Relaxed structures from a DFT study of Sn on Ga's site at the antiphase boundary on (110) in GaSb (F-43m)

They can include metastable forms, forms that only their symmetry keeps from distorting, and reference structures, such as a clean host or a free molecule. Many lattices were held, and may come from another functional. Learned potentials proposed many of the starting structures, and made any amorphous part.

A periodic cell with the fault and a point defect at one site (63 Ga, 64 Sb and 1 Sn atoms, charge +1), relaxed in r2SCAN:
128
Lattice="8.673 -6.1327 0 8.673 6.1327 0 0 0 34.7238" pbc="T T T"
Ga 6.507 -3.008 1.034
Ga 10.84 -3.008 1.034
Sb 4.335 -1.483 1.039
Sb 8.674 -1.478 1.043
Sb 13.012 -1.483 1.039
Ga 6.504 3.118 1.038
Ga 10.843 3.118 1.038
Sb 8.674 4.649 1.031
Ga 8.674 -6.056 3.167
Sb 6.499 -4.544 3.208
Sb 10.848 -4.544 3.208
Ga 4.334 0.047 3.197
Ga 13.013 0.047 3.197
Ga 8.673 0.05 3.205
Sb 6.501 1.576 3.207
Sb 10.846 1.576 3.207
Ga 6.509 -2.961 5.329
Ga 10.838 -2.961 5.329
Sb 8.673 4.593 5.284
Sb 4.333 -1.449 5.391
Sb 8.673 -1.444 5.4
Sb 13.013 -1.448 5.391
Ga 6.468 3.107 5.366
Ga 10.879 3.107 5.366
Sb 6.519 1.5 7.493
Sb 10.827 1.5 7.492
Sb 2.285 1.587 7.486
Sb 15.06 1.587 7.486
Ga 4.376 -0.083 7.681
Ga 8.673 -0.064 7.682
Ga 12.97 -0.083 7.682
Sn 8.673 6.064 7.691
Ga 4.34 -1.46 9.682
Ga 8.673 -1.465 9.665
Ga 13.006 -1.46 9.682
Ga 8.674 4.534 9.836
Sb 6.504 -3.017 9.871
Sb 10.842 -3.018 9.872
Sb 6.466 3.066 9.856
Sb 10.88 3.066 9.856
Sb 4.335 -0.073 11.949
Sb 8.673 -0.075 11.938
Sb 13.011 -0.073 11.948
Ga 6.504 1.446 11.982
Ga 10.842 1.446 11.982
Ga 2.181 1.463 11.973
Ga 15.165 1.463 11.972
Sb 8.673 6.083 11.977
Sb 6.506 -3.115 14.117
Sb 10.84 -3.115 14.117
Ga 4.335 -1.589 14.128
Ga 8.673 -1.584 14.124
Ga 13.011 -1.589 14.128
Sb 6.505 3.013 14.118
Sb 10.841 3.013 14.118
Ga 8.673 4.542 14.143
Sb 4.337 -0.053 16.285
Sb 8.673 -0.054 16.284
Sb 13.01 -0.053 16.284
Ga 2.169 1.477 16.287
Ga 6.506 1.476 16.288
Ga 10.84 1.476 16.288
Ga 15.177 1.477 16.287
Sb 8.673 6.082 16.293
Sb 6.505 -3.118 18.444
Sb 10.843 -3.118 18.444
Sb 6.505 3.015 18.445
Sb 10.843 3.014 18.445
Ga 4.337 -1.588 18.453
Ga 8.674 -1.589 18.453
Ga 13.011 -1.588 18.453
Ga 8.674 4.543 18.458
Sb 4.338 -0.048 20.611
Sb 8.674 -0.048 20.61
Sb 13.011 -0.048 20.611
Ga 2.17 1.482 20.612
Ga 6.506 1.481 20.612
Ga 10.842 1.481 20.612
Ga 15.179 1.482 20.612
Sb 8.674 6.085 20.614
Sb 6.506 -3.132 22.782
Sb 10.843 -3.132 22.782
Ga 4.338 -1.609 22.76
Ga 8.674 -1.608 22.76
Ga 13.011 -1.609 22.76
Sb 6.506 3 22.782
Sb 10.843 3 22.782
Ga 8.674 4.524 22.762
Sb 8.674 -6.096 24.859
Sb 4.338 0.036 24.858
Sb 8.674 0.037 24.859
Sb 13.011 0.036 24.858
Ga 6.506 -4.547 25.042
Ga 10.843 -4.547 25.042
Ga 6.506 1.585 25.042
Ga 10.843 1.585 25.042
Ga 6.505 -3.115 27.005
Ga 10.843 -3.115 27.005
Ga 6.505 3.017 27.006
Ga 10.843 3.017 27.006
Sb 4.337 -1.566 27.191
Sb 8.674 -1.567 27.19
Sb 13.011 -1.566 27.191
Sb 8.674 4.565 27.19
Ga 8.674 -6.055 29.286
Sb 6.506 -4.532 29.266
Sb 10.842 -4.531 29.266
Ga 4.337 0.078 29.288
Ga 8.674 0.077 29.288
Ga 13.01 0.078 29.288
Sb 6.506 1.601 29.266
Sb 10.842 1.601 29.266
Ga 6.506 -3.014 31.435
Ga 10.842 -3.014 31.435
Sb 4.337 -1.484 31.437
Sb 8.674 -1.484 31.437
Sb 13.01 -1.484 31.437
Ga 6.505 3.119 31.436
Ga 10.843 3.118 31.436
Sb 8.674 4.648 31.434
Ga 8.674 -6.077 33.588
Sb 6.505 -4.548 33.603
Sb 10.842 -4.548 33.604
Ga 4.337 0.055 33.595
Ga 8.674 0.054 33.595
Ga 13.01 0.055 33.595
Sb 6.506 1.584 33.604
Sb 10.841 1.584 33.604

A periodic cell with the fault and a point defect at one site (63 Ga, 64 Sb and 1 Sn atoms, charge +1), relaxed in r2SCAN:
128
Lattice="8.673 -6.1327 0 8.673 6.1327 0 0 0 34.7238" pbc="T T T"
Ga 6.51 -3.02 1.03
Ga 10.842 -2.993 0.994
Sb 4.342 -1.493 1.035
Sb 8.669 -1.478 1.036
Sb 13.015 -1.479 1.036
Ga 6.502 3.113 1.03
Ga 10.842 3.113 1.043
Sb 8.67 4.639 1.036
Sb 2.169 1.498 3.097
Sb 6.509 -4.539 3.212
Ga 4.376 0.008 3.212
Ga 17.307 0.008 3.214
Ga 8.674 0.071 3.18
Ga 13.01 0.07 3.18
Sb 6.501 1.594 3.213
Sb 10.843 1.594 3.227
Ga 6.467 -3.022 5.387
Sn 10.841 -3.01 5.394
Sb 4.326 -1.465 5.415
Sb 8.554 -1.372 5.415
Sb 13.128 -1.374 5.415
Ga 6.544 3.111 5.387
Ga 10.842 3.13 5.391
Sb 8.686 4.667 5.416
Sb 6.507 1.518 7.521
Sb 10.842 1.512 7.508
Sb 15.177 1.518 7.522
Sb 2.17 1.406 7.636
Ga 4.391 -0.096 7.704
Ga 8.675 -0.03 7.735
Ga 13.01 -0.03 7.735
Ga 8.62 6.038 7.705
Ga 4.344 -1.491 9.694
Ga 8.667 -1.476 9.688
Ga 13.018 -1.477 9.687
Ga 8.668 4.643 9.694
Sb 6.512 -3.035 9.87
Sb 10.842 -3.016 9.891
Sb 6.5 3.098 9.869
Sb 10.842 3.101 9.854
Sb 4.336 -0.067 11.942
Sb 8.676 -0.062 11.943
Sb 13.009 -0.063 11.942
Sb 8.676 6.065 11.942
Ga 2.169 1.458 11.988
Ga 6.504 1.455 11.976
Ga 10.842 1.464 11.968
Ga 15.182 1.455 11.976
Sb 6.506 -3.112 14.113
Sb 10.842 -3.111 14.123
Ga 4.337 -1.583 14.121
Ga 8.674 -1.581 14.122
Ga 13.011 -1.581 14.12
Sb 6.505 3.021 14.113
Sb 10.842 3.02 14.113
Ga 8.675 4.549 14.122
Sb 4.338 -0.049 16.28
Sb 8.673 -0.048 16.281
Sb 13.011 -0.048 16.28
Ga 2.169 1.479 16.286
Ga 6.505 1.482 16.281
Ga 10.842 1.48 16.28
Ga 15.179 1.482 16.281
Sb 8.673 6.084 16.281
Sb 6.506 -3.115 18.44
Sb 10.842 -3.115 18.442
Ga 4.337 -1.586 18.446
Ga 8.673 -1.585 18.446
Ga 13.01 -1.585 18.446
Sb 6.505 3.018 18.44
Sb 10.842 3.017 18.439
Ga 8.673 4.546 18.446
Sb 4.337 -0.047 20.606
Sb 8.673 -0.046 20.606
Sb 13.01 -0.046 20.606
Ga 2.168 1.483 20.606
Ga 6.505 1.484 20.605
Ga 10.841 1.484 20.605
Ga 15.179 1.484 20.605
Sb 8.673 6.086 20.606
Sb 6.506 -3.131 22.777
Sb 10.842 -3.131 22.777
Ga 4.337 -1.608 22.754
Ga 8.673 -1.607 22.753
Ga 13.01 -1.607 22.753
Sb 6.505 3.002 22.777
Sb 10.842 3.001 22.777
Ga 8.673 4.525 22.753
Sb 8.674 -6.096 24.853
Sb 4.337 0.037 24.853
Sb 8.673 0.038 24.853
Sb 13.01 0.038 24.853
Ga 6.506 -4.547 25.036
Ga 10.842 -4.547 25.034
Ga 6.505 1.586 25.036
Ga 10.842 1.586 25.036
Ga 6.506 -3.115 26.999
Ga 10.842 -3.114 26.996
Ga 6.505 3.017 26.999
Ga 10.842 3.017 27
Sb 4.338 -1.567 27.185
Sb 8.674 -1.566 27.185
Sb 13.01 -1.566 27.185
Sb 8.673 4.566 27.185
Ga 8.674 -6.057 29.282
Sb 6.507 -4.532 29.261
Sb 10.842 -4.534 29.255
Ga 4.338 0.076 29.282
Ga 8.674 0.077 29.281
Ga 13.011 0.078 29.281
Sb 6.505 1.601 29.261
Sb 10.842 1.6 29.262
Ga 6.507 -3.016 31.43
Ga 10.842 -3.014 31.419
Sb 4.338 -1.488 31.432
Sb 8.674 -1.484 31.433
Sb 13.011 -1.485 31.432
Ga 6.505 3.117 31.43
Ga 10.842 3.116 31.431
Sb 8.674 4.645 31.433
Ga 8.673 -6.084 33.592
Sb 6.509 -4.553 33.598
Sb 10.843 -4.554 33.584
Ga 4.339 0.048 33.59
Ga 8.676 0.056 33.588
Ga 13.009 0.055 33.587
Sb 6.503 1.58 33.598
Sb 10.843 1.585 33.604

A periodic cell with the fault and a point defect at one site (63 Ga, 64 Sb and 1 Sn atoms, charge +1), relaxed in r2SCAN:
128
Lattice="8.673 -6.1327 0 8.673 6.1327 0 0 0 34.7238" pbc="T T T"
Sb 8.674 4.563 0.924
Ga 6.505 -2.993 1.014
Ga 10.843 -2.994 1.014
Sb 4.332 -1.471 1.041
Sb 13.014 -1.471 1.04
Ga 6.465 3.076 1.047
Ga 10.882 3.075 1.048
Sb 8.674 -1.472 1.054
Sn 8.673 -6.096 3.235
Sb 6.384 -4.459 3.239
Sb 10.962 -4.461 3.239
Ga 4.375 0.015 3.234
Ga 8.674 0.036 3.235
Ga 12.972 0.013 3.235
Sb 6.517 1.578 3.238
Sb 10.832 1.578 3.238
Ga 6.504 -2.966 5.447
Ga 10.842 -2.967 5.446
Sb 8.674 -1.451 5.428
Sb 13.016 -1.45 5.44
Sb 4.33 -1.449 5.439
Ga 6.467 3.1 5.412
Ga 10.881 3.1 5.413
Sb 8.674 4.582 5.555
Sb 2.174 1.508 7.525
Sb 6.501 1.491 7.528
Sb 10.847 1.49 7.528
Sb 15.173 1.509 7.527
Ga 4.332 -0.054 7.721
Ga 8.674 -0.056 7.709
Ga 13.016 -0.054 7.721
Ga 8.673 6.112 7.757
Ga 4.334 -1.481 9.685
Ga 8.674 -1.475 9.681
Ga 13.013 -1.482 9.686
Ga 8.674 4.65 9.7
Sb 6.506 -3.024 9.863
Sb 10.841 -3.025 9.862
Sb 6.506 3.101 9.859
Sb 10.842 3.101 9.859
Sb 4.336 -0.063 11.938
Sb 8.674 -0.064 11.938
Sb 13.011 -0.063 11.938
Sb 8.674 6.071 11.948
Ga 2.169 1.461 11.967
Ga 6.506 1.459 11.966
Ga 10.842 1.459 11.966
Ga 15.178 1.461 11.967
Sb 6.505 -3.111 14.109
Sb 10.843 -3.111 14.109
Ga 4.337 -1.582 14.114
Ga 8.674 -1.583 14.115
Ga 13.011 -1.582 14.114
Sb 6.505 3.02 14.109
Sb 10.842 3.02 14.108
Ga 8.674 4.549 14.121
Sb 4.337 -0.049 16.275
Sb 8.674 -0.049 16.275
Sb 13.011 -0.049 16.275
Ga 2.169 1.48 16.274
Ga 6.505 1.48 16.274
Ga 10.843 1.48 16.274
Ga 15.179 1.48 16.274
Sb 8.674 6.084 16.278
Sb 6.506 -3.116 18.434
Sb 10.843 -3.116 18.434
Ga 4.337 -1.587 18.439
Ga 8.674 -1.587 18.438
Ga 13.011 -1.587 18.439
Sb 6.506 3.016 18.434
Sb 10.842 3.016 18.434
Ga 8.674 4.545 18.44
Sb 4.337 -0.048 20.6
Sb 8.674 -0.048 20.6
Sb 13.011 -0.048 20.601
Ga 2.169 1.483 20.598
Ga 6.506 1.482 20.598
Ga 10.842 1.482 20.598
Ga 15.179 1.483 20.598
Sb 8.674 6.085 20.6
Ga 4.337 -1.609 22.746
Ga 8.674 -1.609 22.746
Ga 13.011 -1.609 22.747
Ga 8.674 4.524 22.745
Sb 6.506 -3.132 22.771
Sb 10.842 -3.132 22.771
Sb 6.506 3 22.771
Sb 10.842 3 22.771
Sb 8.674 -6.096 24.844
Sb 4.337 0.036 24.847
Sb 8.674 0.036 24.847
Sb 13.011 0.036 24.847
Ga 6.506 -4.548 25.028
Ga 10.842 -4.548 25.028
Ga 6.506 1.584 25.028
Ga 10.843 1.584 25.028
Ga 6.505 -3.116 26.991
Ga 10.843 -3.116 26.991
Ga 6.504 3.015 26.991
Ga 10.843 3.015 26.992
Sb 4.337 -1.567 27.18
Sb 8.674 -1.568 27.18
Sb 13.011 -1.567 27.18
Sb 8.674 4.564 27.174
Ga 8.674 -6.057 29.264
Sb 6.506 -4.532 29.255
Sb 10.842 -4.532 29.255
Ga 4.337 0.076 29.275
Ga 8.674 0.074 29.275
Ga 13.011 0.076 29.275
Sb 6.506 1.598 29.255
Sb 10.842 1.598 29.256
Ga 6.508 -3.013 31.421
Ga 10.841 -3.014 31.422
Sb 4.335 -1.489 31.426
Sb 8.674 -1.483 31.431
Sb 13.013 -1.489 31.426
Ga 6.505 3.111 31.425
Ga 10.843 3.111 31.425
Sb 8.674 4.642 31.413
Ga 8.673 -6.058 33.547
Sb 6.5 -4.545 33.595
Sb 10.847 -4.546 33.596
Ga 4.333 0.046 33.581
Ga 8.674 0.046 33.595
Ga 13.015 0.046 33.581
Sb 6.501 1.572 33.594
Sb 10.846 1.572 33.595

A periodic cell with the fault and a point defect at one site (63 Ga, 64 Sb and 1 Sn atoms, charge +1), relaxed in r2SCAN:
128
Lattice="8.673 -6.1327 0 8.673 6.1327 0 0 0 34.7238" pbc="T T T"
Ga 6.467 -3.052 1.07
Sn 10.841 -3.027 1.07
Sb 4.327 -1.487 1.066
Sb 8.551 -1.391 1.066
Sb 13.13 -1.392 1.068
Ga 6.543 3.083 1.07
Ga 10.843 3.103 1.07
Sb 8.686 4.644 1.067
Sb 6.511 -4.538 3.266
Ga 4.378 0.006 3.258
Ga 17.307 0.006 3.258
Ga 8.673 0.072 3.292
Ga 13.012 0.072 3.292
Sb 6.501 1.595 3.264
Sb 10.842 1.593 3.251
Sb 2.17 1.494 3.376
Ga 6.512 -2.995 5.432
Sb 4.343 -1.474 5.448
Sb 8.671 -1.459 5.446
Sb 13.015 -1.461 5.445
Ga 6.502 3.138 5.431
Ga 10.843 3.138 5.417
Sb 8.67 4.658 5.447
Ga 10.842 -2.971 5.462
Sb 2.17 1.5 7.537
Sb 6.505 1.499 7.525
Sb 10.843 1.504 7.518
Sb 15.182 1.499 7.525
Ga 4.34 -0.051 7.713
Ga 8.677 -0.046 7.716
Ga 13.01 -0.045 7.715
Ga 8.674 6.08 7.713
Ga 4.338 -1.481 9.678
Ga 8.675 -1.478 9.679
Ga 13.011 -1.478 9.678
Ga 8.675 4.652 9.679
Sb 6.507 -3.027 9.856
Sb 10.843 -3.026 9.865
Sb 6.505 3.106 9.855
Sb 10.843 3.104 9.855
Sb 4.337 -0.064 11.933
Sb 8.673 -0.063 11.934
Sb 13.011 -0.063 11.933
Sb 8.674 6.069 11.933
Ga 2.169 1.459 11.965
Ga 6.505 1.461 11.959
Ga 10.842 1.46 11.959
Ga 15.18 1.461 11.959
Sb 6.505 -3.112 14.103
Sb 10.842 -3.112 14.106
Ga 4.337 -1.583 14.108
Ga 8.673 -1.582 14.108
Ga 13.01 -1.582 14.108
Sb 6.505 3.021 14.103
Sb 10.842 3.021 14.103
Ga 8.673 4.55 14.108
Sb 4.336 -0.05 16.27
Sb 8.673 -0.048 16.27
Sb 13.01 -0.049 16.27
Ga 2.168 1.48 16.268
Ga 6.504 1.48 16.267
Ga 10.841 1.481 16.267
Ga 15.178 1.48 16.267
Sb 8.673 6.083 16.269
Sb 6.505 -3.115 18.428
Sb 10.841 -3.115 18.428
Ga 4.337 -1.586 18.433
Ga 8.673 -1.586 18.432
Ga 13.009 -1.586 18.433
Sb 6.504 3.017 18.428
Sb 10.841 3.017 18.428
Ga 8.673 4.546 18.432
Sb 4.337 -0.046 20.595
Sb 8.673 -0.046 20.594
Sb 13.01 -0.045 20.594
Ga 2.168 1.483 20.59
Ga 6.505 1.484 20.591
Ga 10.841 1.484 20.592
Ga 15.179 1.484 20.591
Sb 8.673 6.086 20.594
Ga 4.337 -1.607 22.74
Ga 8.673 -1.606 22.739
Ga 13.01 -1.606 22.739
Ga 8.673 4.526 22.739
Sb 6.506 -3.13 22.764
Sb 10.842 -3.129 22.762
Sb 6.505 3.003 22.764
Sb 10.842 3.002 22.765
Sb 8.674 -6.095 24.841
Sb 4.337 0.038 24.841
Sb 8.673 0.039 24.84
Sb 13.011 0.04 24.841
Ga 6.506 -4.545 25.021
Ga 10.841 -4.547 25.017
Ga 6.505 1.588 25.021
Ga 10.842 1.587 25.022
Ga 6.506 -3.114 26.985
Ga 10.843 -3.112 26.976
Ga 6.504 3.019 26.984
Ga 10.843 3.018 26.986
Sb 4.338 -1.566 27.174
Sb 8.674 -1.564 27.173
Sb 13.01 -1.563 27.174
Sb 8.674 4.566 27.173
Sb 6.509 -4.534 29.249
Sb 10.842 -4.536 29.238
Sb 6.503 1.599 29.249
Ga 8.673 -6.061 29.27
Ga 4.339 0.073 29.271
Ga 8.675 0.08 29.266
Ga 13.009 0.081 29.267
Sb 10.842 1.605 29.254
Ga 6.51 -3.022 31.416
Ga 10.841 -2.993 31.383
Sb 4.342 -1.495 31.422
Sb 8.668 -1.479 31.423
Sb 13.015 -1.479 31.424
Ga 6.501 3.111 31.416
Ga 10.842 3.111 31.43
Sb 8.669 4.637 31.422
Sb 2.168 1.496 33.486
Sb 6.509 -4.538 33.6
Ga 4.377 0.009 33.6
Ga 17.306 0.008 33.601
Ga 8.673 0.074 33.566
Ga 13.01 0.072 33.567
Sb 6.5 1.596 33.6
Sb 10.842 1.594 33.614
